Relaxed surfaces of Fe2O3 (R-3c)

Miller indices refer to the conventional cell with roughly a = 5.0 Å, c = 13.8 Å. A slab's termination, or an adsorbate's site, needn't be the most stable one. Unless it was free, the lattice is the bulk crystal's, which may come from another functional.

A (11-20) slab with H added as an adsorbate (12 Fe, 1 H and 18 O atoms, net moment 1 μB), relaxed in r2SCAN+U with the first 10 atoms held:
31
Lattice="5.4414 0 0 0.7581 7.3836 0 0 0 21.1518" pbc="T T F"
O 3.289 5.543 5.928
O 0.858 0.76 6.126
O 4.945 2.932 6.129
Fe 4.646 4.695 6.782
Fe 1.926 6.384 6.779
Fe 4.499 1.168 6.898
Fe 1.303 2.522 6.887
O 1.265 4.426 7.437
O 5.303 6.655 7.448
O 2.9 1.844 7.731
O 5.624 1.883 8.454
O 3.978 4.419 8.636
O 2.617 6.626 8.634
Fe 2.01 4.706 9.206
Fe 4.577 6.298 9.199
Fe 1.769 1.104 9.324
Fe 4.179 2.701 9.551
O 3.677 0.655 10.055
O 2.259 2.979 10.074
O 5.992 5.382 10.18
O 0.882 0.767 10.949
O 4.858 2.907 11.338
O 3.486 5.601 11.482
Fe 4.476 0.879 11.808
Fe 5.194 4.919 11.867
Fe 1.664 2.477 12.017
Fe 2.388 6.914 12.168
O 2.794 1.008 12.729
O 5.996 6.62 12.67
O 0.93 3.929 13.131
H 1.446 4.466 13.735

A (11-20) slab with H added as an adsorbate (12 Fe, 1 H and 18 O atoms, net moment 1 μB), relaxed in r2SCAN+U with the first 10 atoms held:
31
Lattice="5.4414 0 0 0.7581 7.3836 0 0 0 21.1518" pbc="T T F"
O 3.289 5.543 5.928
O 0.858 0.76 6.126
O 4.945 2.932 6.129
Fe 4.646 4.695 6.782
Fe 1.926 6.384 6.779
Fe 4.499 1.168 6.898
Fe 1.303 2.522 6.887
O 1.265 4.426 7.437
O 5.303 6.655 7.448
O 2.9 1.844 7.731
O 0.201 1.859 8.475
O 4.001 4.384 8.611
O 2.598 6.652 8.587
Fe 2.086 4.731 9.178
Fe 4.533 6.351 9.217
Fe 1.728 1.034 9.402
Fe 4.152 2.608 9.5
O 3.635 0.734 10.025
O 2.202 2.991 10.072
O 0.6 5.547 10.189
O 3.336 5.57 10.934
O 0.975 0.728 11.172
O 4.876 2.985 11.286
Fe 1.737 6.247 11.739
Fe 1.379 2.692 11.78
Fe 4.925 4.931 11.775
Fe 4.263 0.979 11.988
O 1.311 4.417 12.51
O 5.438 6.593 12.609
O 2.709 1.832 12.961
H 2.935 2.383 13.718

A (11-20) slab with H added as an adsorbate (12 Fe, 1 H and 18 O atoms, net moment 1 μB), relaxed in r2SCAN+U with the first 10 atoms held:
31
Lattice="5.4414 0 0 0.7581 7.3836 0 0 0 21.1518" pbc="T T F"
O 3.289 5.543 5.928
O 0.858 0.76 6.126
O 4.945 2.932 6.129
Fe 4.646 4.695 6.782
Fe 1.926 6.384 6.779
Fe 4.499 1.168 6.898
Fe 1.303 2.522 6.887
O 1.265 4.426 7.437
O 5.303 6.655 7.448
O 2.9 1.844 7.731
O 0.195 1.883 8.459
O 3.98 4.434 8.65
O 2.61 6.603 8.646
Fe 1.976 4.73 9.192
Fe 4.614 6.31 9.182
Fe 1.758 1.042 9.359
Fe 4.212 2.715 9.564
O 3.656 0.636 10.056
O 2.29 3.023 10.093
O 5.979 5.42 10.196
O 0.884 0.836 11.002
O 4.928 2.91 11.327
Fe 4.427 0.953 11.829
Fe 1.567 2.544 11.84
Fe 5.417 5.053 12.049
O 3.519 5.45 12.054
H 2.857 4.758 12.352
Fe 2.367 7.036 12.494
O 2.786 1.309 12.674
O 5.867 6.788 12.727
O 1.418 4.111 12.785

A (11-20) slab with H added as an adsorbate (12 Fe, 1 H and 18 O atoms, net moment 1 μB), relaxed in r2SCAN+U with the first 10 atoms held:
31
Lattice="5.4414 0 0 0.7581 7.3836 0 0 0 21.1518" pbc="T T F"
O 3.289 5.543 5.928
O 0.858 0.76 6.126
O 4.945 2.932 6.129
Fe 4.646 4.695 6.782
Fe 1.926 6.384 6.779
Fe 4.499 1.168 6.898
Fe 1.303 2.522 6.887
O 1.265 4.426 7.437
O 5.303 6.655 7.448
O 2.9 1.844 7.731
O 5.627 1.871 8.498
O 2.638 6.661 8.605
O 4.002 4.416 8.67
Fe 4.581 6.281 9.154
Fe 1.787 1.052 9.306
Fe 1.96 4.746 9.299
Fe 4.21 2.734 9.537
O 3.641 0.581 10.13
O 2.339 2.941 10.169
O 5.894 5.442 10.326
O 0.904 0.731 10.99
O 4.946 2.826 11.407
Fe 4.405 0.949 11.829
Fe 1.526 2.55 11.833
Fe 5.398 5.082 12.113
O 3.465 5.527 12.267
Fe 2.345 7.081 12.428
H 2.764 4.815 12.519
O 2.692 1.227 12.752
O 1.425 4.128 12.801
O 5.948 6.84 12.854

A (11-20) slab with H added as an adsorbate (12 Fe, 1 H and 18 O atoms, net moment 1 μB), relaxed in r2SCAN+U with the first 10 atoms held:
31
Lattice="5.4414 0 0 0.7581 7.3836 0 0 0 21.1518" pbc="T T F"
O 3.289 5.543 5.928
O 0.858 0.76 6.126
O 4.945 2.932 6.129
Fe 4.646 4.695 6.782
Fe 1.926 6.384 6.779
Fe 4.499 1.168 6.898
Fe 1.303 2.522 6.887
O 1.265 4.426 7.437
O 5.303 6.655 7.448
O 2.9 1.844 7.731
O 5.605 1.827 8.474
O 3.95 4.41 8.563
O 2.545 6.696 8.613
Fe 4.473 6.338 9.196
Fe 4.047 2.648 9.339
Fe 2.025 4.782 9.254
Fe 1.608 1.036 9.517
O 3.551 0.708 10.084
O 2.157 2.979 10.062
O 5.962 5.571 10.192
O 3.305 5.475 10.867
O 4.889 2.949 11.08
O 0.846 0.791 11.33
Fe 4.884 4.777 11.63
Fe 4.284 1.135 11.804
Fe 1.578 2.708 11.902
Fe 1.745 6.216 11.878
O 1.113 4.422 12.582
O 5.149 6.713 12.689
O 2.996 1.967 12.774
H 5.035 6.708 13.645

A (11-20) slab with H added as an adsorbate (12 Fe, 1 H and 18 O atoms, net moment 1 μB), relaxed in r2SCAN+U with the first 10 atoms held:
31
Lattice="5.4414 0 0 0.7581 7.3836 0 0 0 21.1518" pbc="T T F"
O 3.289 5.543 5.928
O 0.858 0.76 6.126
O 4.945 2.932 6.129
Fe 4.646 4.695 6.782
Fe 1.926 6.384 6.779
Fe 4.499 1.168 6.898
Fe 1.303 2.522 6.887
O 1.265 4.426 7.437
O 5.303 6.655 7.448
O 2.9 1.844 7.731
O 5.618 1.843 8.481
O 4.069 4.408 8.647
O 2.6 6.682 8.614
Fe 2.048 4.684 9.202
Fe 4.524 6.311 9.169
Fe 1.729 1.062 9.37
Fe 4.135 2.677 9.472
O 3.621 0.649 10.095
O 2.248 2.902 10.152
O 5.937 5.508 10.317
O 0.851 0.759 11.157
O 3.193 5.477 11.187
O 4.917 2.945 11.285
Fe 1.624 6.337 11.683
Fe 4.814 4.869 11.807
Fe 4.223 0.986 11.888
Fe 1.512 2.536 11.858
O 5.412 6.623 12.641
O 2.845 1.738 12.805
O 1.103 4.242 12.821
H 1.25 4.335 13.765

A (11-20) slab with H added as an adsorbate (12 Fe, 1 H and 18 O atoms, net moment 1 μB), relaxed in r2SCAN+U with the first 10 atoms held:
31
Lattice="5.4414 0 0 0.7581 7.3836 0 0 0 21.1518" pbc="T T F"
O 3.289 5.543 5.928
O 0.858 0.76 6.126
O 4.945 2.932 6.129
Fe 4.646 4.695 6.782
Fe 1.926 6.384 6.779
Fe 4.499 1.168 6.898
Fe 1.303 2.522 6.887
O 1.265 4.426 7.437
O 5.303 6.655 7.448
O 2.9 1.844 7.731
O 0.232 1.84 8.463
O 4.004 4.455 8.617
O 2.589 6.654 8.611
Fe 2.114 4.687 9.161
Fe 4.551 6.313 9.199
Fe 1.793 1.081 9.337
Fe 4.228 2.617 9.552
O 3.636 0.641 10.112
O 2.249 2.995 10.122
O 0.624 5.47 10.248
O 3.34 5.546 11.01
O 0.891 0.762 11.099
O 5.013 2.965 11.57
Fe 1.747 6.35 11.654
Fe 4.914 4.898 11.777
Fe 4.268 1.022 11.891
Fe 1.557 2.567 11.86
O 5.482 6.61 12.579
O 1.464 4.424 12.703
O 2.819 1.662 12.798
H 1.454 4.472 13.665

A (11-20) slab with H added as an adsorbate (12 Fe, 1 H and 18 O atoms, net moment 1 μB), relaxed in r2SCAN+U with the first 10 atoms held:
31
Lattice="5.4414 0 0 0.7581 7.3836 0 0 0 21.1518" pbc="T T F"
O 3.289 5.543 5.928
O 0.858 0.76 6.126
O 4.945 2.932 6.129
Fe 4.646 4.695 6.782
Fe 1.926 6.384 6.779
Fe 4.499 1.168 6.898
Fe 1.303 2.522 6.887
O 1.265 4.426 7.437
O 5.303 6.655 7.448
O 2.9 1.844 7.731
O 0.206 1.87 8.486
O 3.994 4.366 8.618
O 2.511 6.65 8.632
Fe 2.079 4.739 9.163
Fe 4.531 6.377 9.204
Fe 1.787 1.041 9.338
Fe 4.192 2.666 9.504
O 3.616 0.802 10.149
O 2.237 3.032 10.103
O 0.644 5.471 10.316
O 3.319 5.581 11.094
O 0.902 0.792 11.151
O 4.965 2.99 11.33
Fe 1.725 6.366 11.686
Fe 1.559 2.579 11.82
Fe 4.908 4.924 11.776
Fe 4.266 1.034 11.926
O 5.469 6.651 12.619
O 2.866 1.792 12.813
O 1.268 4.342 12.763
H 1.366 4.41 13.717

A (11-20) slab with H added as an adsorbate (12 Fe, 1 H and 18 O atoms, net moment 1 μB), relaxed in r2SCAN+U with the first 10 atoms held:
31
Lattice="5.4414 0 0 0.7581 7.3836 0 0 0 21.1518" pbc="T T F"
O 3.289 5.543 5.928
O 0.858 0.76 6.126
O 4.945 2.932 6.129
Fe 4.646 4.695 6.782
Fe 1.926 6.384 6.779
Fe 4.499 1.168 6.898
Fe 1.303 2.522 6.887
O 1.265 4.426 7.437
O 5.303 6.655 7.448
O 2.9 1.844 7.731
O 5.629 1.85 8.487
O 3.998 4.393 8.595
O 2.596 6.693 8.563
Fe 2.065 4.771 9.197
Fe 4.518 6.297 9.246
Fe 1.7 1.028 9.421
Fe 4.134 2.662 9.443
O 3.62 0.717 10.07
O 2.217 2.984 10.054
O 0.586 5.548 10.17
O 3.252 5.604 10.83
O 0.924 0.745 11.219
O 4.925 2.916 11.263
Fe 1.673 6.13 11.74
Fe 4.387 0.957 11.8
Fe 1.451 2.741 11.786
Fe 4.807 4.864 11.855
O 1.375 4.398 12.582
O 5.374 6.674 12.573
O 2.881 1.816 12.835
H 3.174 2.39 13.552

A (11-20) slab with H added as an adsorbate (12 Fe, 1 H and 18 O atoms, net moment 1 μB), relaxed in r2SCAN+U with the first 10 atoms held:
31
Lattice="5.4414 0 0 0.7581 7.3836 0 0 0 21.1518" pbc="T T F"
O 3.289 5.543 5.928
O 0.858 0.76 6.126
O 4.945 2.932 6.129
Fe 4.646 4.695 6.782
Fe 1.926 6.384 6.779
Fe 4.499 1.168 6.898
Fe 1.303 2.522 6.887
O 1.265 4.426 7.437
O 5.303 6.655 7.448
O 2.9 1.844 7.731
O 0.229 1.835 8.477
O 4.002 4.458 8.604
O 2.594 6.673 8.606
Fe 2.111 4.716 9.154
Fe 4.552 6.301 9.207
Fe 1.775 1.072 9.37
Fe 4.202 2.619 9.518
O 3.642 0.659 10.106
O 2.237 3.001 10.097
O 0.643 5.518 10.214
O 3.401 5.558 10.966
O 0.965 0.756 11.193
O 4.979 2.96 11.529
Fe 1.807 6.223 11.726
Fe 4.42 0.989 11.791
Fe 1.498 2.749 11.829
Fe 4.985 4.926 11.807
O 1.413 4.481 12.57
O 5.466 6.663 12.573
O 2.874 1.766 12.875
H 3.206 2.308 13.597

A (11-20) slab with H added as an adsorbate (12 Fe, 1 H and 18 O atoms, net moment 1 μB), relaxed in r2SCAN+U with the first 10 atoms held:
31
Lattice="5.4414 0 0 0.7581 7.3836 0 0 0 21.1518" pbc="T T F"
O 3.289 5.543 5.928
O 0.858 0.76 6.126
O 4.945 2.932 6.129
Fe 4.646 4.695 6.782
Fe 1.926 6.384 6.779
Fe 4.499 1.168 6.898
Fe 1.303 2.522 6.887
O 1.265 4.426 7.437
O 5.303 6.655 7.448
O 2.9 1.844 7.731
O 5.604 1.835 8.496
O 4.062 4.413 8.623
O 2.588 6.708 8.596
Fe 2.058 4.704 9.193
Fe 4.505 6.313 9.176
Fe 1.666 1.029 9.43
Fe 4.066 2.677 9.413
O 3.598 0.671 10.096
O 2.203 2.896 10.138
O 5.957 5.567 10.273
O 3.255 5.522 11.01
O 0.871 0.735 11.272
O 4.871 2.929 11.287
Fe 4.328 0.947 11.806
Fe 1.392 2.708 11.813
Fe 4.843 4.894 11.778
Fe 1.663 6.17 11.772
O 1.195 4.404 12.605
O 5.323 6.651 12.616
O 2.833 1.801 12.872
H 3.113 2.307 13.641

A (11-20) slab with H added as an adsorbate (12 Fe, 1 H and 18 O atoms, net moment 1 μB), relaxed in r2SCAN+U with the first 10 atoms held:
31
Lattice="5.4414 0 0 0.7581 7.3836 0 0 0 21.1518" pbc="T T F"
O 3.289 5.543 5.928
O 0.858 0.76 6.126
O 4.945 2.932 6.129
Fe 4.646 4.695 6.782
Fe 1.926 6.384 6.779
Fe 4.499 1.168 6.898
Fe 1.303 2.522 6.887
O 1.265 4.426 7.437
O 5.303 6.655 7.448
O 2.9 1.844 7.731
O 5.628 1.855 8.472
O 3.983 4.398 8.585
O 2.581 6.666 8.6
Fe 2.057 4.749 9.219
Fe 4.527 6.319 9.204
Fe 1.708 1.053 9.399
Fe 4.16 2.672 9.478
O 3.619 0.703 10.06
O 2.227 2.983 10.074
O 0.565 5.481 10.184
O 3.311 5.507 10.917
O 0.859 0.839 11.178
O 4.937 3.017 11.219
Fe 4.913 4.92 11.718
Fe 1.588 2.553 11.84
Fe 1.812 6.311 11.819
Fe 4.319 0.963 11.854
O 5.394 6.605 12.562
O 2.956 1.781 12.75
O 1.235 4.269 12.768
H 1.322 4.323 13.724

A (11-20) slab with H added as an adsorbate (12 Fe, 1 H and 18 O atoms, net moment 1 μB), relaxed in r2SCAN+U with the first 10 atoms held:
31
Lattice="5.4414 0 0 0.7581 7.3836 0 0 0 21.1518" pbc="T T F"
O 3.289 5.543 5.928
O 0.858 0.76 6.126
O 4.945 2.932 6.129
Fe 4.646 4.695 6.782
Fe 1.926 6.384 6.779
Fe 4.499 1.168 6.898
Fe 1.303 2.522 6.887
O 1.265 4.426 7.437
O 5.303 6.655 7.448
O 2.9 1.844 7.731
O 5.626 1.849 8.481
O 3.999 4.395 8.602
O 2.6 6.673 8.572
Fe 2.061 4.768 9.201
Fe 4.525 6.3 9.236
Fe 1.7 1.025 9.41
Fe 4.129 2.653 9.447
O 3.614 0.707 10.064
O 2.204 2.987 10.053
O 0.583 5.561 10.171
O 3.261 5.58 10.9
O 0.934 0.732 11.181
O 4.903 2.855 11.257
Fe 1.642 6.161 11.747
Fe 4.356 0.964 11.808
Fe 1.411 2.728 11.768
Fe 4.775 4.857 11.882
O 1.247 4.4 12.56
O 5.417 6.735 12.636
O 2.825 1.817 12.833
H 3.081 2.309 13.62

A (11-20) slab (12 Fe and 18 O atoms), relaxed in r2SCAN+U with the first 10 atoms held:
30
Lattice="5.4414 0 0 0.7581 7.3836 0 0 0 21.1518" pbc="T T F"
O 3.289 5.543 5.928
O 0.858 0.76 6.126
O 4.945 2.932 6.129
Fe 4.646 4.695 6.782
Fe 1.926 6.384 6.779
Fe 4.499 1.168 6.898
Fe 1.303 2.522 6.887
O 1.265 4.426 7.437
O 5.303 6.655 7.448
O 2.9 1.844 7.731
O 5.623 1.848 8.475
O 3.99 4.403 8.597
O 2.579 6.672 8.595
Fe 2.059 4.739 9.198
Fe 4.508 6.339 9.205
Fe 1.68 1.047 9.447
Fe 4.129 2.648 9.452
O 3.61 0.714 10.058
O 2.2 2.982 10.055
O 6.006 5.538 10.177
O 3.287 5.538 10.92
O 0.886 0.731 11.205
O 4.926 2.962 11.214
Fe 4.884 4.863 11.762
Fe 1.687 6.217 11.758
Fe 4.264 1.004 11.872
Fe 1.545 2.692 11.87
O 1.243 4.454 12.523
O 5.33 6.626 12.523
O 2.902 1.845 12.724
